Relaxed structures from a DFT study of CH2CH adsorbed on Ir(111)

They can include metastable forms and reference structures, such as a clean host or a free molecule. Learned potentials proposed many of the starting structures, and made any amorphous part.

A slab (C2H3Ir96), relaxed in rev-vdW-DF2 with the first 64 atoms held:
101
Lattice="10.9144 0 0 -5.4572 9.4522 0 0 0 27.5" pbc="T T F"
Ir 1.364 0.788 6
Ir 4.093 0.788 6
Ir 6.822 0.788 6
Ir 9.55 0.788 6
Ir 0 3.151 6
Ir 2.729 3.151 6
Ir 5.457 3.151 6
Ir 8.186 3.151 6
Ir -1.364 5.514 6
Ir 1.364 5.514 6
Ir 4.093 5.514 6
Ir 6.822 5.514 6
Ir -2.729 7.877 6
Ir 0 7.877 6
Ir 2.729 7.877 6
Ir 5.457 7.877 6
Ir 0 0 8.228
Ir 2.729 0 8.228
Ir 5.457 0 8.228
Ir 8.186 0 8.228
Ir -1.364 2.363 8.228
Ir 1.364 2.363 8.228
Ir 4.093 2.363 8.228
Ir 6.822 2.363 8.228
Ir -2.729 4.726 8.228
Ir 0 4.726 8.228
Ir 2.729 4.726 8.228
Ir 5.457 4.726 8.228
Ir -4.093 7.089 8.228
Ir -1.364 7.089 8.228
Ir 1.364 7.089 8.228
Ir 4.093 7.089 8.228
Ir 0 1.575 10.456
Ir 2.729 1.575 10.456
Ir 5.457 1.575 10.456
Ir 8.186 1.575 10.456
Ir -1.364 3.938 10.456
Ir 1.364 3.938 10.456
Ir 4.093 3.938 10.456
Ir 6.822 3.938 10.456
Ir -2.729 6.301 10.456
Ir 0 6.301 10.456
Ir 2.729 6.301 10.456
Ir 5.457 6.301 10.456
Ir -4.093 8.665 10.456
Ir -1.364 8.665 10.456
Ir 1.364 8.665 10.456
Ir 4.093 8.665 10.456
Ir 1.364 0.788 12.684
Ir 4.093 0.788 12.684
Ir 6.822 0.788 12.684
Ir 9.55 0.788 12.684
Ir 0 3.151 12.684
Ir 2.729 3.151 12.684
Ir 5.457 3.151 12.684
Ir 8.186 3.151 12.684
Ir -1.364 5.514 12.684
Ir 1.364 5.514 12.684
Ir 4.093 5.514 12.684
Ir 6.822 5.514 12.684
Ir -2.729 7.877 12.684
Ir 0 7.877 12.684
Ir 2.729 7.877 12.684
Ir 5.457 7.877 12.684
Ir 2.743 0.007 14.911
Ir 5.458 0.006 14.905
Ir 1.377 2.363 14.896
Ir 4.096 2.362 14.915
Ir 6.814 2.357 14.895
Ir 9.552 2.354 14.911
Ir 0.008 4.717 14.901
Ir 2.737 4.711 14.906
Ir 5.456 4.708 14.91
Ir 8.183 4.714 14.898
Ir -4.09 7.082 14.903
Ir -1.361 7.088 14.893
Ir 1.369 7.083 14.907
Ir 4.097 7.08 14.895
Ir 2.73 9.449 14.898
Ir -5.447 9.45 14.897
Ir 0.029 1.557 17.08
Ir 8.181 1.564 17.083
Ir -1.353 3.925 17.082
Ir 1.357 3.932 17.074
Ir 6.852 3.931 17.073
Ir -2.717 6.281 17.08
Ir 0.009 6.282 17.08
Ir 2.74 6.306 17.077
Ir 5.475 6.304 17.081
Ir -4.09 8.649 17.085
Ir -1.349 8.604 17.066
Ir 1.384 8.646 17.087
Ir 4.107 8.659 17.079
Ir 2.738 1.546 17.189
Ir 5.476 1.54 17.187
Ir 4.099 3.985 17.166
C 4.113 1.798 18.746
C 4.112 3.221 19.147
H 4.11 0.998 19.504
H 3.209 3.55 19.684
H 5.02 3.551 19.677

A slab (C2H3Ir96), relaxed in rev-vdW-DF2 with the first 64 atoms held:
101
Lattice="10.9144 0 0 -5.4572 9.4522 0 0 0 27.5" pbc="T T F"
Ir 1.364 0.788 6
Ir 4.093 0.788 6
Ir 6.822 0.788 6
Ir 9.55 0.788 6
Ir 0 3.151 6
Ir 2.729 3.151 6
Ir 5.457 3.151 6
Ir 8.186 3.151 6
Ir -1.364 5.514 6
Ir 1.364 5.514 6
Ir 4.093 5.514 6
Ir 6.822 5.514 6
Ir -2.729 7.877 6
Ir 0 7.877 6
Ir 2.729 7.877 6
Ir 5.457 7.877 6
Ir 0 0 8.228
Ir 2.729 0 8.228
Ir 5.457 0 8.228
Ir 8.186 0 8.228
Ir -1.364 2.363 8.228
Ir 1.364 2.363 8.228
Ir 4.093 2.363 8.228
Ir 6.822 2.363 8.228
Ir -2.729 4.726 8.228
Ir 0 4.726 8.228
Ir 2.729 4.726 8.228
Ir 5.457 4.726 8.228
Ir -4.093 7.089 8.228
Ir -1.364 7.089 8.228
Ir 1.364 7.089 8.228
Ir 4.093 7.089 8.228
Ir 0 1.575 10.456
Ir 2.729 1.575 10.456
Ir 5.457 1.575 10.456
Ir 8.186 1.575 10.456
Ir -1.364 3.938 10.456
Ir 1.364 3.938 10.456
Ir 4.093 3.938 10.456
Ir 6.822 3.938 10.456
Ir -2.729 6.301 10.456
Ir 0 6.301 10.456
Ir 2.729 6.301 10.456
Ir 5.457 6.301 10.456
Ir -4.093 8.665 10.456
Ir -1.364 8.665 10.456
Ir 1.364 8.665 10.456
Ir 4.093 8.665 10.456
Ir 1.364 0.788 12.684
Ir 4.093 0.788 12.684
Ir 6.822 0.788 12.684
Ir 9.55 0.788 12.684
Ir 0 3.151 12.684
Ir 2.729 3.151 12.684
Ir 5.457 3.151 12.684
Ir 8.186 3.151 12.684
Ir -1.364 5.514 12.684
Ir 1.364 5.514 12.684
Ir 4.093 5.514 12.684
Ir 6.822 5.514 12.684
Ir -2.729 7.877 12.684
Ir 0 7.877 12.684
Ir 2.729 7.877 12.684
Ir 5.457 7.877 12.684
Ir -1.364 2.361 14.9
Ir 1.362 2.358 14.9
Ir 4.096 2.356 14.897
Ir 6.824 2.353 14.898
Ir -2.72 4.726 14.898
Ir 0.004 4.744 14.93
Ir 2.725 4.724 14.897
Ir 5.459 4.722 14.894
Ir -4.086 7.087 14.897
Ir -1.35 7.085 14.901
Ir 1.364 7.092 14.914
Ir 4.091 7.088 14.897
Ir -5.456 9.449 14.9
Ir -2.702 9.43 14.939
Ir 0.015 9.439 14.901
Ir 2.727 9.441 14.897
Ir -0.004 1.568 17.08
Ir 2.724 1.577 17.079
Ir 5.462 1.618 17.077
Ir 8.183 1.553 17.08
Ir -1.367 3.919 17.082
Ir 1.378 3.912 17.079
Ir 4.099 3.93 17.082
Ir 6.834 3.928 17.079
Ir -2.757 6.276 17.075
Ir 2.783 6.269 17.073
Ir 5.468 6.293 17.08
Ir -4.115 8.655 17.084
Ir -1.419 8.701 17.146
Ir 4.086 8.655 17.079
Ir 0.009 6.228 17.203
Ir 1.39 8.679 17.188
C 0.136 7.921 18.565
H -0.811 8.556 18.923
C 0.237 6.69 19.304
H 1.219 6.386 19.674
H -0.609 6.384 19.928

A slab (C2H3Ir96), relaxed in rev-vdW-DF2 with the first 64 atoms held:
101
Lattice="10.9144 0 0 -5.4572 9.4522 0 0 0 27.5" pbc="T T F"
Ir 1.364 0.788 6
Ir 4.093 0.788 6
Ir 6.822 0.788 6
Ir 9.55 0.788 6
Ir 0 3.151 6
Ir 2.729 3.151 6
Ir 5.457 3.151 6
Ir 8.186 3.151 6
Ir -1.364 5.514 6
Ir 1.364 5.514 6
Ir 4.093 5.514 6
Ir 6.822 5.514 6
Ir -2.729 7.877 6
Ir 0 7.877 6
Ir 2.729 7.877 6
Ir 5.457 7.877 6
Ir 0 0 8.228
Ir 2.729 0 8.228
Ir 5.457 0 8.228
Ir 8.186 0 8.228
Ir -1.364 2.363 8.228
Ir 1.364 2.363 8.228
Ir 4.093 2.363 8.228
Ir 6.822 2.363 8.228
Ir -2.729 4.726 8.228
Ir 0 4.726 8.228
Ir 2.729 4.726 8.228
Ir 5.457 4.726 8.228
Ir -4.093 7.089 8.228
Ir -1.364 7.089 8.228
Ir 1.364 7.089 8.228
Ir 4.093 7.089 8.228
Ir 0 1.575 10.456
Ir 2.729 1.575 10.456
Ir 5.457 1.575 10.456
Ir 8.186 1.575 10.456
Ir -1.364 3.938 10.456
Ir 1.364 3.938 10.456
Ir 4.093 3.938 10.456
Ir 6.822 3.938 10.456
Ir -2.729 6.301 10.456
Ir 0 6.301 10.456
Ir 2.729 6.301 10.456
Ir 5.457 6.301 10.456
Ir -4.093 8.665 10.456
Ir -1.364 8.665 10.456
Ir 1.364 8.665 10.456
Ir 4.093 8.665 10.456
Ir 1.364 0.788 12.684
Ir 4.093 0.788 12.684
Ir 6.822 0.788 12.684
Ir 9.55 0.788 12.684
Ir 0 3.151 12.684
Ir 2.729 3.151 12.684
Ir 5.457 3.151 12.684
Ir 8.186 3.151 12.684
Ir -1.364 5.514 12.684
Ir 1.364 5.514 12.684
Ir 4.093 5.514 12.684
Ir 6.822 5.514 12.684
Ir -2.729 7.877 12.684
Ir 0 7.877 12.684
Ir 2.729 7.877 12.684
Ir 5.457 7.877 12.684
Ir -1.358 2.366 14.909
Ir 1.373 2.358 14.893
Ir 4.096 2.361 14.901
Ir 6.828 2.369 14.895
Ir -2.723 4.741 14.914
Ir 0.004 4.726 14.892
Ir 2.741 4.724 14.893
Ir 5.481 4.728 14.901
Ir -4.088 7.081 14.895
Ir -1.38 7.077 14.917
Ir 1.363 7.084 14.907
Ir 4.115 7.088 14.9
Ir -5.44 9.439 14.915
Ir -2.731 9.433 14.923
Ir -0.003 9.443 14.894
Ir 2.74 9.446 14.891
Ir 0.016 1.584 17.078
Ir 2.754 1.587 17.081
Ir 5.475 1.567 17.081
Ir 8.197 1.565 17.08
Ir -1.332 3.906 17.083
Ir 1.389 3.931 17.079
Ir 4.111 3.936 17.083
Ir 6.835 3.881 17.076
Ir 0.05 6.293 17.083
Ir 2.75 6.288 17.079
Ir -1.308 8.685 17.075
Ir 1.379 8.664 17.079
Ir 4.063 8.678 17.07
Ir 5.42 6.269 17.165
Ir -4.082 8.722 17.17
Ir -2.647 6.256 17.288
C 6.779 7.035 18.4
H -2.037 6.005 18.744
C -4.144 8.113 19.317
H 5.835 8.401 19.803
H -3.226 8.368 19.854

A slab (C2H3Ir96), relaxed in rev-vdW-DF2 with the first 64 atoms held:
101
Lattice="10.9144 0 0 -5.4572 9.4522 0 0 0 27.5" pbc="T T F"
Ir 1.364 0.788 6
Ir 4.093 0.788 6
Ir 6.822 0.788 6
Ir 9.55 0.788 6
Ir 0 3.151 6
Ir 2.729 3.151 6
Ir 5.457 3.151 6
Ir 8.186 3.151 6
Ir -1.364 5.514 6
Ir 1.364 5.514 6
Ir 4.093 5.514 6
Ir 6.822 5.514 6
Ir -2.729 7.877 6
Ir 0 7.877 6
Ir 2.729 7.877 6
Ir 5.457 7.877 6
Ir 0 0 8.228
Ir 2.729 0 8.228
Ir 5.457 0 8.228
Ir 8.186 0 8.228
Ir -1.364 2.363 8.228
Ir 1.364 2.363 8.228
Ir 4.093 2.363 8.228
Ir 6.822 2.363 8.228
Ir -2.729 4.726 8.228
Ir 0 4.726 8.228
Ir 2.729 4.726 8.228
Ir 5.457 4.726 8.228
Ir -4.093 7.089 8.228
Ir -1.364 7.089 8.228
Ir 1.364 7.089 8.228
Ir 4.093 7.089 8.228
Ir 0 1.575 10.456
Ir 2.729 1.575 10.456
Ir 5.457 1.575 10.456
Ir 8.186 1.575 10.456
Ir -1.364 3.938 10.456
Ir 1.364 3.938 10.456
Ir 4.093 3.938 10.456
Ir 6.822 3.938 10.456
Ir -2.729 6.301 10.456
Ir 0 6.301 10.456
Ir 2.729 6.301 10.456
Ir 5.457 6.301 10.456
Ir -4.093 8.665 10.456
Ir -1.364 8.665 10.456
Ir 1.364 8.665 10.456
Ir 4.093 8.665 10.456
Ir 1.364 0.788 12.684
Ir 4.093 0.788 12.684
Ir 6.822 0.788 12.684
Ir 9.55 0.788 12.684
Ir 0 3.151 12.684
Ir 2.729 3.151 12.684
Ir 5.457 3.151 12.684
Ir 8.186 3.151 12.684
Ir -1.364 5.514 12.684
Ir 1.364 5.514 12.684
Ir 4.093 5.514 12.684
Ir 6.822 5.514 12.684
Ir -2.729 7.877 12.684
Ir 0 7.877 12.684
Ir 2.729 7.877 12.684
Ir 5.457 7.877 12.684
Ir 0.005 0.02 14.918
Ir 2.733 0.007 14.901
Ir 8.195 0.002 14.9
Ir -1.349 2.354 14.907
Ir 1.373 2.351 14.901
Ir 4.089 2.356 14.9
Ir 6.82 2.357 14.908
Ir 0.006 4.717 14.903
Ir 2.714 4.711 14.935
Ir 5.448 4.715 14.893
Ir 8.189 4.715 14.894
Ir -4.096 7.096 14.895
Ir -1.365 7.088 14.902
Ir 1.365 7.085 14.897
Ir 4.092 7.09 14.9
Ir 0.002 9.45 14.895
Ir 5.468 1.565 17.084
Ir 8.193 1.562 17.084
Ir 4.119 3.932 17.079
Ir 6.823 3.934 17.079
Ir -1.407 3.958 17.063
Ir 1.372 3.97 17.126
Ir -2.728 6.29 17.076
Ir 0 6.316 17.079
Ir 2.747 6.312 17.083
Ir 5.464 6.284 17.079
Ir -4.081 8.6 17.063
Ir -1.338 8.639 17.085
Ir 1.382 8.658 17.082
Ir 4.096 8.659 17.082
Ir 2.788 1.53 17.181
Ir 0.012 1.577 17.228
C 1.567 1.466 18.785
C 0.783 2.652 18.956
H 1.387 3.68 18.958
H 1.547 0.663 19.53
H 0.034 2.775 19.747
